Relaxed crystal structures

RhPb2 (I4/mcm), relaxed in PBE:
{"group": "I4/mcm", "cell": {"a": 6.797, "c": 5.942}, "sites": [["Rh", "4a", 0, 0, 0.25], ["Pb", "8h", 0.1659, 0.6659, 0]]}

LaRhPb (P-62m), relaxed in PBE:
{"group": "P-62m", "cell": {"a": 7.76, "c": 4.213}, "sites": [["La", "3f", 0.5881, 0, 0], ["Pb", "3g", 0.2532, 0, 0.5], ["Rh", "2d", "1/3", "2/3", 0.5], ["Rh", "1a", 0, 0, 0]]}

CsRh2Pb2 (I4/mmm), relaxed in PBE:
{"group": "I4/mmm", "cell": {"a": 4.094, "c": 17.893}, "sites": [["Cs", "2a", 0, 0, 0], ["Rh", "4d", 0, 0.5, 0.25], ["Pb", "4e", 0, 0, 0.3502]]}

KRh2Pb2 (I4/mmm), relaxed in PBE:
{"group": "I4/mmm", "cell": {"a": 4.065, "c": 16.501}, "sites": [["K", "2a", 0, 0, 0], ["Rh", "4d", 0, 0.5, 0.25], ["Pb", "4e", 0, 0, 0.3597]]}

Cs3Rh6Pb10 (R-3m), relaxed in PBE:
{"group": "R-3m", "cell": {"a": 5.727, "c": 71.948}, "sites": [["Cs", "3a", 0, 0, 0], ["Cs", "6c", 0, 0, 0.1324], ["Rh", "18h", 0.5002, 0.4998, 0.0687], ["Pb", "6c", 0, 0, 0.0686], ["Pb", "6c", 0, 0, 0.3703], ["Pb", "6c", 0, 0, 0.2964], ["Pb", "6c", 0, 0, 0.4338], ["Pb", "6c", 0, 0, 0.2328]]}

Rb2Rh3Pb5 (R-3m), relaxed in PBE:
{"group": "R-3m", "cell": {"a": 5.801, "c": 31.444}, "sites": [["Rb", "6c", 0, 0, 0.1302], ["Rh", "9e", 0.5, 0, 0], ["Pb", "3a", 0, 0, 0], ["Pb", "6c", 0, 0, 0.4054], ["Pb", "6c", 0, 0, 0.2614]]}

Cs2Rh3Pb5 (R-3m), relaxed in PBE:
{"group": "R-3m", "cell": {"a": 5.819, "c": 33.007}, "sites": [["Cs", "6c", 0, 0, 0.1285], ["Rh", "9e", 0.5, 0, 0], ["Pb", "3a", 0, 0, 0], ["Pb", "6c", 0, 0, 0.4015], ["Pb", "6c", 0, 0, 0.2651]]}

CsRhPtPb2 (I-4m2), relaxed in PBE:
{"group": "I-4m2", "cell": {"a": 4.223, "c": 17.216}, "sites": [["Cs", "2a", 0, 0, 0], ["Rh", "2c", 0, 0.5, 0.25], ["Pt", "2d", 0, 0.5, 0.75], ["Pb", "4e", 0, 0, 0.3505]]}

CsRhPtPb2 (C2/m), relaxed in PBE:
{"group": "C2/m", "cell": {"a": 17.591, "b": 4.248, "c": 8.465, "beta": 103.86}, "sites": [["Cs", "4i", 0.0057, 0, 0.2501], ["Rh", "4i", 0.2476, 0, 0.1256], ["Pt", "4i", 0.252, 0, 0.6263], ["Pb", "4i", 0.3505, 0, 0.9357], ["Pb", "4i", 0.3503, 0, 0.4163]]}

RbRhPtPb2 (I-4m2), relaxed in PBE:
{"group": "I-4m2", "cell": {"a": 4.216, "c": 16.375}, "sites": [["Rb", "2a", 0, 0, 0], ["Rh", "2c", 0, 0.5, 0.25], ["Pt", "2d", 0, 0.5, 0.75], ["Pb", "4e", 0, 0, 0.356]]}

CsRhPtPb2 (Cccm), relaxed in PBE:
{"group": "Cccm", "cell": {"a": 17.183, "b": 5.974, "c": 5.979}, "sites": [["Cs", "4f", 0.25, 0.75, 0], ["Rh", "4a", 0, 0, 0.25], ["Pt", "4b", 0, 0.5, 0.25], ["Pb", "8l", 0.1005, 0.2392, 0]]}

YRhPb (P-62m), relaxed in PBE:
{"group": "P-62m", "cell": {"a": 7.806, "c": 3.787}, "sites": [["Y", "3f", 0.5979, 0, 0], ["Pb", "3g", 0.2676, 0, 0.5], ["Rh", "2d", "1/3", "2/3", 0.5], ["Rh", "1a", 0, 0, 0]]}
